Relaxed point defects in In4Te3 (Pnnm)

Each is one defect in a periodic cell, named by the atoms that it adds and removes. Nearby atoms may have rearranged, and its site needn't be the most stable one. Unless it was free, the lattice is the bulk crystal's, which may come from another functional.

One In vacancy (In47Te36, charge -1), relaxed in r2SCAN+rVV10:
83
Lattice="-12.8379 0 0 0 0 -13.3631 0 -15.7131 0" pbc="T T T"
Te -4.527 -6.655 -13.359
In -10.828 -4.488 -13.36
Te -4.621 -1.507 -13.353
In -1.868 -0.592 -13.36
Te -11.084 -11.304 -11.158
In -6.139 -10.727 -11.171
Te -1.781 -9.369 -11.15
In -8.295 -7.322 -11.208
Te -11.037 -6.373 -11.165
In -5.064 -14.584 -11.126
Te -1.896 -14.519 -11.131
In -8.451 -12.333 -11.14
In -4.53 -8.455 -11.139
In -6.755 -4.993 -11.147
Te -1.763 -4.335 -11.14
In -4.439 -3.39 -11.134
Te -10.945 -1.189 -11.147
In -7.781 -1.115 -11.143
In -12.463 -12.761 -8.984
In -11.464 -8.952 -8.955
In -10.983 -15.118 -8.909
Te -8.223 -14.214 -8.918
Te -4.678 -12.178 -8.918
In -2 -11.251 -8.918
Te -8.306 -9.048 -8.922
In -1.356 -6.756 -8.918
Te -4.518 -6.665 -8.905
In -10.843 -4.513 -8.949
Te -8.179 -3.536 -8.921
In -0.317 -2.909 -8.907
Te -4.628 -1.509 -8.905
In -1.876 -0.594 -8.909
In -5.035 -14.583 -6.676
Te -1.89 -14.524 -6.682
In -8.424 -12.34 -6.688
Te -11.083 -11.366 -6.681
In -6.097 -10.768 -6.667
Te -1.8 -9.384 -6.683
In -4.549 -8.453 -6.68
In -8.287 -7.267 -6.69
Te -11.04 -6.348 -6.684
In -6.756 -4.942 -6.685
Te -1.767 -4.341 -6.694
In -4.432 -3.366 -6.673
Te -10.936 -1.202 -6.693
In -7.767 -1.109 -6.694
In -10.978 -15.118 -4.472
Te -8.211 -14.21 -4.466
In -1.994 -11.258 -4.451
Te -8.309 -9.047 -4.462
Te -4.509 -6.659 -4.454
Te -8.2 -3.531 -4.451
In -0.315 -2.918 -4.46
In -1.869 -0.599 -4.46
In -12.451 -12.757 -4.384
Te -4.673 -12.181 -4.437
In -11.464 -8.952 -4.412
In -1.348 -6.755 -4.448
In -10.854 -4.539 -4.405
Te -4.627 -1.505 -4.44
In -5.047 -14.586 -2.227
Te -1.883 -14.527 -2.228
In -8.438 -12.34 -2.24
Te -11.079 -11.318 -2.208
In -6.142 -10.715 -2.154
Te -1.78 -9.367 -2.226
In -4.527 -8.449 -2.227
In -8.292 -7.319 -2.172
Te -11.038 -6.386 -2.183
In -6.76 -4.985 -2.242
Te -1.769 -4.332 -2.234
In -4.445 -3.384 -2.218
Te -10.943 -1.191 -2.236
In -7.781 -1.111 -2.233
In -10.984 -15.103 -0.009
Te -8.218 -14.207 -0.011
In -12.462 -12.733 -0.004
Te -4.664 -12.185 0
In -1.992 -11.234 -0.006
Te -8.316 -9.136 -0.014
In -1.347 -6.755 -0.012
Te -8.165 -3.524 -0.003
In -0.321 -2.913 -0.002

One In vacancy (In47Te36, charge -3), relaxed in r2SCAN+rVV10:
83
Lattice="-12.8379 0 0 0 0 -13.3631 0 -15.7131 0" pbc="T T T"
In -1.38 -11.751 -13.358
In -11.521 -9.121 -13.353
In -1.372 -6.789 -13.354
Te -4.539 -6.664 -13.353
In -10.854 -4.425 -13.359
In -0.296 -2.776 -13.357
In -5.198 -14.543 -11.24
In -8.44 -12.316 -11.163
In -6.067 -10.811 -11.226
Te -1.795 -9.36 -11.158
In -8.282 -7.249 -11.156
Te -11.037 -6.321 -11.155
In -6.735 -4.928 -11.152
Te -1.764 -4.283 -11.18
Te -11.086 -1.067 -11.172
In -8.018 -1.025 -11.197
Te -1.99 -14.457 -11.099
Te -11.111 -11.429 -11.141
In -4.526 -8.486 -11.139
In -4.431 -3.318 -11.149
In -11.46 -9.038 -9.033
In -0.258 -2.822 -9
In -11.022 -15.104 -8.915
Te -8.259 -14.178 -8.908
In -12.553 -12.769 -8.904
Te -4.67 -12.137 -8.896
In -2.007 -11.135 -8.922
Te -8.306 -9.018 -8.925
In -1.33 -6.739 -8.949
Te -4.531 -6.634 -8.935
In -10.839 -4.483 -8.899
Te -8.173 -3.512 -8.916
Te -4.669 -1.5 -8.894
In -1.926 -0.586 -8.925
In -5.072 -14.542 -6.687
Te -1.928 -14.529 -6.68
In -8.444 -12.289 -6.697
Te -11.1 -11.312 -6.677
In -6.105 -10.721 -6.681
Te -1.829 -9.285 -6.68
In -4.587 -8.381 -6.678
In -8.308 -7.244 -6.681
Te -11.052 -6.331 -6.672
In -6.74 -4.936 -6.693
Te -1.703 -4.28 -6.679
In -4.37 -3.413 -6.694
Te -10.963 -1.18 -6.689
In -7.791 -1.07 -6.691
In -11.021 -15.102 -4.459
Te -8.265 -14.163 -4.485
In -12.56 -12.774 -4.467
Te -4.673 -12.132 -4.471
In -10.831 -4.475 -4.453
Te -8.163 -3.511 -4.451
Te -4.657 -1.515 -4.47
In -2.01 -11.132 -4.435
Te -8.292 -9.023 -4.444
In -1.351 -6.751 -4.404
Te -4.553 -6.643 -4.408
In -1.926 -0.584 -4.441
In -11.44 -9.05 -4.32
In -0.245 -2.807 -4.329
Te -2.014 -14.457 -2.264
In -8.451 -12.302 -2.22
Te -11.133 -11.444 -2.195
Te -1.787 -9.344 -2.208
In -4.522 -8.49 -2.204
In -8.284 -7.247 -2.211
Te -11.035 -6.316 -2.203
In -6.725 -4.936 -2.23
Te -1.757 -4.29 -2.19
In -4.422 -3.325 -2.221
Te -11.068 -1.07 -2.213
In -7.989 -1.032 -2.183
In -5.225 -14.539 -2.132
In -6.067 -10.812 -2.125
In -11.561 -14.33 -0.026
Te -8.383 -14.187 -0.018
Te -4.565 -12.169 0
Te -8.327 -9.055 -0.007
Te -8.183 -3.486 -0.002
Te -4.623 -1.442 -0.001
In -1.854 -0.462 -0.006

One Te vacancy (In48Te35, charge +2), relaxed in r2SCAN+rVV10:
83
Lattice="-12.8379 0 0 0 0 -13.3631 0 -15.7131 0" pbc="T T T"
Te -4.672 -12.17 -13.361
Te -4.423 -6.682 -13.358
In -1.431 -6.666 -13.36
In -0.465 -2.745 -13.359
Te -4.739 -1.465 -13.35
In -2.016 -0.455 -13.36
Te -1.744 -9.347 -11.154
In -8.2 -7.304 -11.164
Te -10.95 -1.262 -11.21
In -5.071 -14.515 -11.09
Te -1.934 -14.467 -11.107
In -8.436 -12.321 -11.132
Te -11.092 -11.357 -11.122
In -6.102 -10.758 -11.099
In -4.492 -8.49 -11.136
Te -1.807 -4.286 -11.125
In -4.45 -3.285 -11.142
In -7.746 -1.01 -11.089
Te -10.944 -6.435 -11.039
In -6.463 -5.175 -10.705
In -11.024 -15.198 -8.954
Te -8.253 -14.269 -8.961
In -12.521 -12.835 -8.929
Te -4.649 -12.153 -8.892
In -1.974 -11.194 -8.892
Te -8.281 -9.068 -8.899
In -11.417 -9.014 -8.883
In -1.222 -6.76 -8.906
Te -4.48 -6.641 -8.922
In -10.831 -4.441 -8.905
Te -8.155 -3.505 -8.931
In -0.346 -2.899 -8.901
Te -4.639 -1.464 -8.885
In -1.881 -0.571 -8.898
In -5.058 -14.57 -6.676
Te -1.904 -14.5 -6.673
In -8.431 -12.433 -6.675
Te -11.079 -11.442 -6.684
In -6.143 -10.808 -6.661
Te -1.887 -9.296 -6.687
In -4.68 -8.439 -6.667
In -8.256 -7.256 -6.686
Te -11.007 -6.318 -6.693
In -6.769 -4.889 -6.682
Te -1.753 -4.339 -6.688
In -4.411 -3.353 -6.673
Te -10.943 -1.225 -6.688
In -7.761 -1.066 -6.68
Te -4.652 -12.163 -4.456
In -1.98 -11.191 -4.479
Te -8.286 -9.074 -4.48
In -11.438 -9.01 -4.495
In -1.198 -6.756 -4.464
In -10.836 -4.449 -4.477
Te -4.639 -1.459 -4.456
In -1.877 -0.575 -4.455
In -11.025 -15.194 -4.416
Te -8.262 -14.271 -4.406
In -12.529 -12.833 -4.447
Te -4.446 -6.633 -4.426
Te -8.162 -3.498 -4.431
In -0.352 -2.908 -4.45
In -6.471 -5.167 -2.669
In -5.065 -14.523 -2.255
Te -10.929 -6.437 -2.331
In -7.741 -1.018 -2.254
Te -1.926 -14.466 -2.243
In -8.434 -12.315 -2.231
Te -11.093 -11.353 -2.245
In -6.099 -10.755 -2.236
Te -1.744 -9.348 -2.216
In -4.489 -8.484 -2.225
In -8.191 -7.317 -2.214
Te -1.807 -4.293 -2.242
In -4.446 -3.285 -2.208
Te -10.941 -1.258 -2.169
In -10.964 -15.113 -0.005
Te -8.226 -14.163 -0.006
In -12.503 -12.793 -0.012
In -1.999 -11.237 -0.004
Te -8.275 -9.085 -0.007
In -11.46 -8.939 -0.009
In -11.582 -4.945 -0.006

One Te vacancy (In48Te35, charge -2), relaxed in r2SCAN+rVV10:
83
Lattice="-12.8379 0 0 0 0 -13.3631 0 -15.7131 0" pbc="T T T"
Te -4.462 -6.598 -13.353
Te -8.192 -3.533 -13.351
In -1.875 -0.594 -13.359
In -11.577 -8.758 -13.341
In -8.335 -7.787 -11.696
In -8.396 -12.321 -11.163
Te -11.046 -11.323 -11.169
Te -1.791 -9.33 -11.173
In -4.619 -3.447 -11.17
In -7.77 -1.206 -11.175
In -5.06 -14.615 -11.148
Te -1.887 -14.492 -11.138
In -6.077 -10.726 -11.099
In -4.564 -8.389 -11.149
Te -10.967 -6.313 -11.103
In -6.935 -5.239 -11.1
Te -1.807 -4.257 -11.129
Te -10.951 -1.184 -11.14
Te -8.217 -14.203 -8.961
In -1.281 -6.695 -8.981
In -10.974 -15.09 -8.929
In -12.509 -12.76 -8.931
Te -4.652 -12.115 -8.933
In -1.981 -11.157 -8.92
Te -8.255 -9.08 -8.923
In -11.349 -8.928 -8.918
Te -4.482 -6.631 -8.912
In -10.829 -4.448 -8.899
Te -8.169 -3.493 -8.88
In -0.332 -2.88 -8.91
Te -4.621 -1.459 -8.912
In -1.878 -0.552 -8.896
In -5.124 -14.638 -6.713
Te -1.914 -14.461 -6.672
In -8.406 -12.352 -6.707
Te -11.076 -11.378 -6.688
In -6.182 -10.669 -6.657
Te -1.77 -9.305 -6.679
In -4.531 -8.424 -6.688
In -8.252 -7.313 -6.711
Te -11.011 -6.347 -6.689
In -6.741 -4.962 -6.681
Te -1.776 -4.314 -6.692
In -4.449 -3.316 -6.685
Te -10.969 -1.13 -6.67
In -7.829 -1.169 -6.635
Te -4.64 -12.132 -4.456
Te -8.258 -9.107 -4.528
In -11.366 -8.909 -4.458
Te -4.496 -6.636 -4.453
In -0.328 -2.909 -4.455
Te -4.626 -1.453 -4.456
In -1.87 -0.573 -4.466
In -10.973 -15.076 -4.421
Te -8.211 -14.194 -4.449
In -12.491 -12.736 -4.43
In -1.974 -11.148 -4.44
In -1.323 -6.68 -4.391
In -10.841 -4.515 -4.428
Te -8.183 -3.561 -4.444
In -6.086 -10.723 -2.3
In -5.043 -14.619 -2.221
Te -1.863 -14.508 -2.224
In -8.393 -12.327 -2.225
Te -11.038 -11.29 -2.178
Te -1.789 -9.32 -2.19
In -4.565 -8.389 -2.207
Te -10.867 -6.395 -2.218
In -6.952 -5.302 -2.211
Te -1.823 -4.263 -2.236
In -4.647 -3.469 -2.233
Te -10.927 -1.189 -2.23
In -7.746 -1.224 -2.189
In -8.237 -7.959 -1.65
In -10.961 -15.114 -0.005
Te -8.203 -14.211 -0.012
In -12.486 -12.775 -0.016
Te -4.668 -12.159 -0.016
In -2.008 -11.245 -0.003
In -1.337 -6.567 -0.003
In -10.841 -4.506 -0.011
In -0.323 -2.911 -0.005
Te -4.621 -1.452 -0.021

One Te vacancy (In48Te35, charge -4), relaxed in r2SCAN+rVV10:
83
Lattice="-12.8379 0 0 0 0 -13.3631 0 -15.7131 0" pbc="T T T"
Te -4.597 -11.972 -13.358
Te -4.514 -6.599 -13.356
In -1.856 -0.553 -13.361
In -12.37 -12.993 -13.323
Te -4.626 -1.471 -13.341
In -8.425 -12.832 -11.731
In -5.143 -14.327 -11.296
Te -1.948 -14.459 -11.153
In -4.658 -8.493 -11.152
In -8.26 -7.305 -11.172
In -7.969 -1.068 -11.234
Te -10.98 -11.358 -11.097
In -6.415 -10.753 -11.074
Te -1.834 -9.285 -11.118
Te -11.034 -6.378 -11.144
In -6.712 -4.98 -11.131
Te -1.757 -4.312 -11.15
In -4.425 -3.338 -11.12
Te -11.069 -1.223 -11.145
Te -8.215 -14.269 -8.96
In -12.463 -12.766 -8.961
In -11.467 -9.007 -8.983
Te -8.179 -3.524 -8.969
Te -4.641 -1.402 -8.955
In -1.869 -0.557 -8.953
In -10.965 -15.138 -8.939
Te -4.65 -12.119 -8.922
In -1.968 -11.188 -8.926
Te -8.317 -9.06 -8.906
In -1.398 -6.707 -8.896
Te -4.537 -6.622 -8.887
In -10.839 -4.494 -8.936
In -0.3 -2.869 -8.917
Te -1.859 -14.501 -6.698
In -4.978 -14.442 -6.705
In -8.399 -12.456 -6.715
Te -11.049 -11.403 -6.672
In -6.133 -10.757 -6.659
Te -1.811 -9.347 -6.665
In -4.577 -8.421 -6.676
In -8.274 -7.216 -6.705
Te -11.039 -6.376 -6.714
Te -1.8 -4.221 -6.685
In -4.46 -3.203 -6.67
Te -10.956 -1.225 -6.717
In -7.697 -0.966 -6.681
In -6.712 -4.891 -6.639
In -10.967 -15.154 -4.482
Te -8.209 -14.331 -4.531
Te -4.644 -12.165 -4.453
Te -8.324 -9.056 -4.51
In -1.398 -6.68 -4.459
Te -4.551 -6.598 -4.481
In -10.845 -4.517 -4.483
In -1.962 -11.217 -4.427
Te -8.192 -3.492 -4.408
In -0.257 -2.824 -4.387
Te -4.674 -1.365 -4.387
In -1.892 -0.555 -4.445
In -12.438 -12.775 -4.346
In -11.457 -9.096 -4.299
Te -1.84 -9.293 -2.267
In -6.695 -4.973 -2.27
Te -11.14 -1.273 -2.3
Te -1.904 -14.468 -2.207
Te -10.828 -11.512 -2.214
In -6.484 -10.818 -2.238
In -4.71 -8.51 -2.219
In -8.22 -7.316 -2.236
Te -10.999 -6.389 -2.237
Te -1.761 -4.282 -2.229
In -4.428 -3.302 -2.223
In -5.102 -14.369 -2.109
In -8.035 -0.969 -2.059
In -8.261 -13.156 -1.517
In -11.564 -9.205 -0.076
In -10.263 -15.056 -0.034
In -1.833 -11.234 -0.018
Te -8.366 -9.128 -0.023
In -1.409 -6.765 0.001
In -10.846 -4.53 -0.017
Te -8.171 -3.597 -0.011
In -0.268 -2.841 0.001

One Te vacancy (In48Te35, charge -1, atomic moments summing to 0.6 μB), relaxed in r2SCAN+rVV10:
83
Lattice="-12.8379 0 0 0 0 -13.3631 0 -15.7131 0" pbc="T T T"
In -1.424 -6.567 -13.353
Te -8.186 -3.53 -13.358
In -11.818 -8.764 -13.349
Te -4.496 -6.618 -13.349
In -8.286 -7.61 -11.723
In -8.404 -12.354 -11.166
Te -11.044 -11.327 -11.175
Te -1.809 -9.36 -11.161
In -4.559 -3.415 -11.164
In -7.77 -1.194 -11.172
In -5.05 -14.621 -11.146
Te -1.881 -14.502 -11.126
In -6.094 -10.752 -11.084
In -4.574 -8.417 -11.142
Te -10.968 -6.348 -11.15
In -6.861 -5.152 -11.092
Te -1.794 -4.269 -11.14
Te -10.943 -1.192 -11.136
Te -8.259 -9.035 -9.006
In -1.3 -6.716 -8.968
In -10.962 -15.1 -8.919
Te -8.209 -14.198 -8.937
In -12.489 -12.762 -8.945
Te -4.67 -12.142 -8.912
In -1.989 -11.195 -8.91
In -11.366 -8.933 -8.936
Te -4.499 -6.633 -8.923
In -10.826 -4.499 -8.915
Te -8.169 -3.528 -8.883
In -0.311 -2.894 -8.899
Te -4.606 -1.478 -8.906
In -1.863 -0.566 -8.888
In -5.106 -14.656 -6.711
Te -1.908 -14.478 -6.663
In -8.416 -12.333 -6.698
Te -11.071 -11.346 -6.69
In -6.16 -10.683 -6.657
Te -1.789 -9.31 -6.696
In -4.544 -8.412 -6.688
In -8.253 -7.339 -6.701
Te -11.016 -6.385 -6.696
In -6.735 -4.99 -6.68
Te -1.768 -4.336 -6.693
In -4.441 -3.348 -6.689
Te -10.968 -1.148 -6.664
In -7.823 -1.185 -6.636
Te -8.204 -14.197 -4.462
Te -4.634 -12.13 -4.468
In -0.313 -2.915 -4.474
Te -4.628 -1.48 -4.459
In -1.871 -0.588 -4.461
In -10.97 -15.072 -4.433
In -12.479 -12.728 -4.424
In -1.965 -11.145 -4.447
Te -8.244 -9.039 -4.399
In -11.354 -8.933 -4.445
In -1.327 -6.713 -4.418
Te -4.505 -6.642 -4.441
In -10.845 -4.553 -4.441
Te -8.188 -3.589 -4.446
In -6.076 -10.761 -2.296
In -5.046 -14.611 -2.229
Te -1.873 -14.507 -2.235
In -8.395 -12.343 -2.226
Te -11.035 -11.299 -2.174
Te -1.805 -9.33 -2.186
In -4.58 -8.412 -2.204
Te -10.929 -6.401 -2.199
In -6.839 -5.161 -2.225
Te -1.794 -4.288 -2.23
In -4.546 -3.422 -2.229
Te -10.947 -1.185 -2.243
In -7.78 -1.207 -2.2
In -8.243 -7.647 -1.638
In -10.966 -15.122 -0.004
Te -8.205 -14.235 -0.019
In -12.48 -12.776 -0.013
Te -4.672 -12.188 -0.005
In -2.017 -11.269 -0.004
In -10.843 -4.494 -0.015
In -0.312 -2.888 -0.002
Te -4.62 -1.462 -0.017
In -1.87 -0.578 -0.002

One Te vacancy (In48Te35, charge -3, atomic moments summing to 0.6 μB), relaxed in r2SCAN+rVV10:
83
Lattice="-12.8379 0 0 0 0 -13.3631 0 -15.7131 0" pbc="T T T"
In -1.425 -6.757 -13.359
Te -4.604 -1.476 -13.356
In -12.424 -12.812 -13.349
Te -4.602 -12.036 -13.345
In -8.451 -12.893 -11.668
Te -1.914 -14.469 -11.163
In -5.108 -14.402 -11.234
In -8.257 -7.309 -11.171
Te -10.957 -1.128 -11.22
Te -10.982 -11.352 -11.095
In -6.42 -10.783 -11.124
Te -1.841 -9.276 -11.097
In -4.676 -8.506 -11.133
Te -11.033 -6.389 -11.143
In -6.712 -4.981 -11.144
Te -1.751 -4.308 -11.147
In -4.419 -3.345 -11.138
In -7.85 -1.112 -11.129
In -12.475 -12.772 -8.967
In -11.486 -8.996 -8.969
Te -8.175 -3.54 -8.961
Te -4.611 -1.409 -8.965
In -10.961 -15.135 -8.929
Te -8.207 -14.28 -8.922
Te -4.677 -12.132 -8.927
In -1.993 -11.211 -8.922
Te -8.322 -9.058 -8.903
In -1.389 -6.696 -8.892
Te -4.539 -6.619 -8.891
In -10.841 -4.498 -8.939
In -0.297 -2.866 -8.901
In -1.842 -0.54 -8.945
In -4.992 -14.477 -6.698
Te -1.856 -14.492 -6.689
In -8.415 -12.429 -6.709
Te -11.068 -11.396 -6.679
In -6.147 -10.749 -6.673
Te -1.827 -9.36 -6.671
In -4.583 -8.426 -6.687
In -8.272 -7.232 -6.698
Te -11.033 -6.348 -6.685
Te -1.792 -4.224 -6.676
In -4.459 -3.205 -6.677
Te -10.95 -1.24 -6.716
In -7.699 -1.032 -6.697
In -6.697 -4.914 -6.632
Te -8.204 -14.342 -4.559
In -10.972 -15.146 -4.493
Te -8.333 -9.057 -4.494
In -1.393 -6.707 -4.467
Te -4.564 -6.634 -4.463
In -10.836 -4.496 -4.451
In -12.452 -12.771 -4.366
Te -4.68 -12.157 -4.439
In -1.989 -11.227 -4.424
Te -8.177 -3.494 -4.397
In -0.276 -2.841 -4.416
Te -4.637 -1.373 -4.392
In -1.859 -0.536 -4.434
In -11.466 -9.066 -4.343
Te -1.867 -9.281 -2.268
Te -1.895 -14.464 -2.198
In -5.083 -14.42 -2.151
Te -10.844 -11.479 -2.238
In -6.443 -10.874 -2.16
In -4.727 -8.544 -2.236
In -8.237 -7.31 -2.23
Te -11.007 -6.386 -2.233
In -6.697 -4.975 -2.233
Te -1.752 -4.298 -2.235
In -4.418 -3.322 -2.236
Te -11.046 -1.163 -2.22
In -7.929 -1.008 -2.164
In -8.331 -13.181 -1.662
In -11.565 -9.144 -0.053
In -10.422 -14.882 -0.049
In -1.902 -11.152 -0.007
Te -8.384 -9.126 -0.02
Te -4.546 -6.656 -0.012
In -10.836 -4.535 -0.009
Te -8.171 -3.574 -0.006
In -0.26 -2.858 -0.005
In -1.845 -0.567 -0.002

One interstitial In atom (In49Te36, charge +1), relaxed in r2SCAN+rVV10:
85
Lattice="-12.8379 0 0 0 0 -13.3631 0 -15.7131 0" pbc="T T T"
Te -4.646 -11.865 -13.36
In -11.503 -8.93 -13.361
Te -8.124 -3.599 -13.36
In -1.355 -6.749 -13.35
Te -4.519 -6.622 -13.348
In -0.271 -2.943 -13.348
Te -1.986 -14.573 -11.167
Te -10.973 -1.225 -11.158
In -7.832 -1.165 -11.168
In -8.44 -12.277 -11.114
Te -11.117 -11.355 -11.121
In -6.135 -10.669 -11.125
Te -1.789 -9.266 -11.091
In -4.56 -8.381 -11.101
In -8.297 -7.319 -11.12
Te -11.029 -6.371 -11.111
In -6.735 -5.026 -11.11
Te -1.642 -4.403 -11.082
In -4.332 -3.606 -11.04
In -4.996 -14.622 -10.513
Te -8.237 -14.231 -8.954
In -11 -15.149 -8.919
In -12.53 -12.819 -8.919
Te -4.697 -12.054 -8.874
In -1.991 -11.208 -8.934
Te -8.35 -9.087 -8.886
In -11.512 -8.964 -8.865
In -1.335 -6.748 -8.86
Te -4.507 -6.626 -8.858
In -10.781 -4.473 -8.914
Te -8.13 -3.507 -8.921
In -0.247 -2.882 -8.887
Te -4.597 -1.596 -8.92
In -1.854 -0.607 -8.897
In -5.053 -14.543 -6.68
Te -1.917 -14.521 -6.666
In -8.439 -12.41 -6.694
Te -11.102 -11.43 -6.682
Te -1.806 -9.374 -6.694
In -4.549 -8.448 -6.677
In -8.309 -7.271 -6.687
Te -11.031 -6.317 -6.686
In -6.739 -4.978 -6.684
Te -1.686 -4.325 -6.682
In -4.373 -3.477 -6.692
Te -10.915 -1.201 -6.682
In -7.738 -1.089 -6.698
In -6.247 -10.654 -6.644
Te -4.671 -12.069 -4.457
Te -8.362 -9.085 -4.494
In -11.539 -8.959 -4.489
In -1.347 -6.746 -4.516
Te -4.519 -6.611 -4.498
In -10.785 -4.483 -4.451
In -1.854 -0.618 -4.451
In -10.98 -15.14 -4.44
Te -8.22 -14.218 -4.426
In -12.539 -12.826 -4.449
In -1.979 -11.185 -4.436
Te -8.136 -3.507 -4.449
In -0.249 -2.891 -4.45
Te -4.592 -1.615 -4.443
In -5.038 -14.659 -2.861
In -4.332 -3.645 -2.352
In -8.446 -12.254 -2.267
Te -1.8 -9.24 -2.275
In -6.759 -5.016 -2.269
Te -1.637 -4.425 -2.277
Te -1.999 -14.571 -2.195
Te -11.125 -11.346 -2.238
In -6.126 -10.669 -2.229
In -4.574 -8.361 -2.25
In -8.294 -7.328 -2.244
Te -11.028 -6.374 -2.248
Te -10.961 -1.22 -2.22
In -7.819 -1.162 -2.189
In -11.226 -15.161 0
In -5.585 -14.793 -0.002
Te -8.499 -14.087 -0.02
In -12.57 -12.723 -0.002
In -1.964 -11.031 -0.013
Te -8.348 -9.08 0
In -10.793 -4.543 0.001
Te -4.528 -1.961 -0.013
In -1.947 -0.701 -0.008

One interstitial In atom (In49Te36, charge +3), loosely relaxed in r2SCAN+rVV10:
85
Lattice="-12.8379 0 0 0 0 -13.3631 0 -15.7131 0" pbc="T T T"
In -2.01 -11.366 -13.36
In -10.751 -9.77 -13.352
Te -4.692 -6.787 -13.357
In -0.18 -2.764 -13.36
Te -4.606 -1.465 -13.349
Te -1.767 -9.448 -11.18
Te -11.003 -6.336 -11.177
In -5.025 -14.652 -11.087
Te -1.865 -14.534 -11.099
In -8.328 -12.481 -11.139
Te -11.024 -11.555 -11.136
In -6.038 -10.871 -11.101
In -6.711 -4.933 -11.114
Te -1.726 -4.243 -11.145
In -4.419 -3.327 -11.129
Te -10.897 -1.26 -11.117
In -7.735 -1.143 -11.11
In -4.522 -8.541 -11.047
In -8.248 -7.248 -11.049
In -11.452 -9.051 -8.952
In -10.922 -15.152 -8.936
Te -8.185 -14.274 -8.877
Te -4.608 -12.215 -8.872
In -1.967 -11.203 -8.867
Te -8.293 -9.135 -8.942
In -1.319 -6.753 -8.942
Te -4.478 -6.666 -8.922
In -10.793 -4.574 -8.872
Te -8.147 -3.573 -8.882
Te -4.585 -1.532 -8.86
In -1.851 -0.643 -8.927
In -12.629 -12.956 -8.7
In -0.145 -2.836 -8.675
In -5.074 -14.608 -6.672
Te -1.85 -14.546 -6.672
In -8.38 -12.349 -6.69
Te -11.052 -11.389 -6.682
In -6.049 -10.769 -6.668
Te -1.757 -9.314 -6.678
In -4.529 -8.432 -6.675
In -8.245 -7.37 -6.693
Te -11.014 -6.48 -6.693
In -6.724 -5.033 -6.692
Te -1.717 -4.407 -6.684
In -4.39 -3.455 -6.675
Te -10.917 -1.246 -6.687
In -7.699 -1.193 -6.678
In -12.624 -12.957 -4.691
In -0.142 -2.847 -4.663
Te -8.181 -14.261 -4.499
Te -4.616 -12.217 -4.481
In -1.97 -11.214 -4.494
In -10.799 -4.596 -4.502
Te -8.158 -3.588 -4.487
Te -4.576 -1.527 -4.487
In -10.917 -15.149 -4.433
Te -8.29 -9.133 -4.444
In -11.451 -9.038 -4.43
In -1.319 -6.751 -4.416
Te -4.475 -6.666 -4.424
In -1.841 -0.646 -4.43
In -5.039 -14.663 -2.257
Te -1.872 -14.531 -2.254
In -4.519 -8.542 -2.307
In -8.244 -7.255 -2.323
In -6.714 -4.934 -2.26
Te -10.899 -1.263 -2.266
In -7.743 -1.155 -2.27
In -8.344 -12.465 -2.232
Te -11.034 -11.541 -2.225
In -6.044 -10.866 -2.239
Te -1.761 -9.453 -2.186
Te -10.996 -6.346 -2.183
Te -1.736 -4.246 -2.228
In -4.428 -3.316 -2.222
In -10.9 -15.229 -0.007
Te -8.16 -14.333 -0.015
In -12.581 -13.021 -0.026
Te -4.662 -12.285 0.001
Te -8.059 -8.998 -0.004
In -12.793 -7.898 -0.011
In -1.998 -6.028 -0.004
In -10.752 -4.422 -0.003
Te -8.096 -3.516 0
In -1.867 -0.561 0

One interstitial In atom (In49Te36, charge -1), loosely relaxed in r2SCAN+rVV10:
85
Lattice="-12.8379 0 0 0 0 -13.3631 0 -15.7131 0" pbc="T T T"
In -1.449 -6.724 -13.353
In -8.708 -11.618 -12.794
In -5.14 -14.602 -11.178
Te -11.239 -11.35 -11.189
In -6.265 -10.788 -11.169
Te -1.84 -9.401 -11.156
In -4.634 -8.49 -11.177
Te -1.736 -4.298 -11.161
In -4.361 -3.277 -11.196
Te -1.907 -14.517 -11.15
In -8.339 -7.039 -11.131
Te -11.109 -6.298 -11.136
In -6.611 -4.911 -11.091
Te -11.006 -1.292 -11.146
In -7.835 -1.196 -11.149
In -8.7 -11.767 -9.592
Te -4.716 -12.208 -8.97
In -1.417 -6.74 -8.961
In -10.946 -15.214 -8.905
In -12.554 -12.901 -8.86
In -2.032 -11.27 -8.931
In -11.523 -8.923 -8.927
Te -8.283 -8.808 -8.928
Te -4.536 -6.636 -8.943
In -10.853 -4.482 -8.861
Te -8.182 -3.558 -8.872
In -0.336 -2.904 -8.874
Te -4.627 -1.476 -8.92
In -1.877 -0.583 -8.922
Te -8.127 -14.674 -8.806
In -5.063 -14.613 -6.731
Te -1.879 -14.491 -6.707
Te -10.991 -11.459 -6.71
In -6.137 -10.812 -6.729
Te -1.838 -9.365 -6.727
In -4.611 -8.456 -6.738
Te -11.096 -6.404 -6.681
Te -1.811 -4.367 -6.704
In -4.45 -3.334 -6.698
Te -11.001 -1.294 -6.671
In -7.768 -1.213 -6.658
In -8.332 -12.616 -6.626
In -8.315 -7.193 -6.588
In -6.768 -4.898 -6.602
In -11.02 -15.206 -4.451
In -12.443 -12.789 -4.477
Te -4.607 -12.19 -4.516
In -1.943 -11.214 -4.472
In -11.507 -9.058 -4.504
Te -8.342 -9.115 -4.488
In -1.422 -6.798 -4.474
Te -4.569 -6.697 -4.476
In -10.906 -4.521 -4.476
In -0.355 -2.921 -4.503
Te -4.609 -1.449 -4.484
In -1.854 -0.578 -4.477
Te -8.198 -14.488 -4.433
Te -8.269 -3.527 -4.445
In -8.332 -7.163 -2.425
In -5.037 -14.568 -2.255
Te -1.86 -14.489 -2.253
In -6.091 -10.834 -2.313
Te -11.113 -6.401 -2.269
In -6.745 -4.902 -2.271
Te -1.8 -4.348 -2.268
In -4.434 -3.321 -2.274
Te -10.985 -1.304 -2.25
In -8.32 -12.589 -2.237
Te -10.985 -11.44 -2.243
Te -1.828 -9.373 -2.215
In -4.603 -8.465 -2.222
In -7.729 -1.191 -2.154
In -12.55 -12.911 -0.144
In -10.859 -4.5 -0.066
In -0.327 -2.899 -0.089
In -10.95 -15.22 -0.019
Te -8.149 -14.643 -0.033
Te -4.693 -12.195 -0.012
In -2.013 -11.281 -0.01
In -11.545 -8.885 -0.028
Te -8.3 -8.708 -0.044
Te -4.571 -6.626 -0.029
Te -8.184 -3.602 -0.013
Te -4.62 -1.446 -0.049
In -1.857 -0.567 -0.025
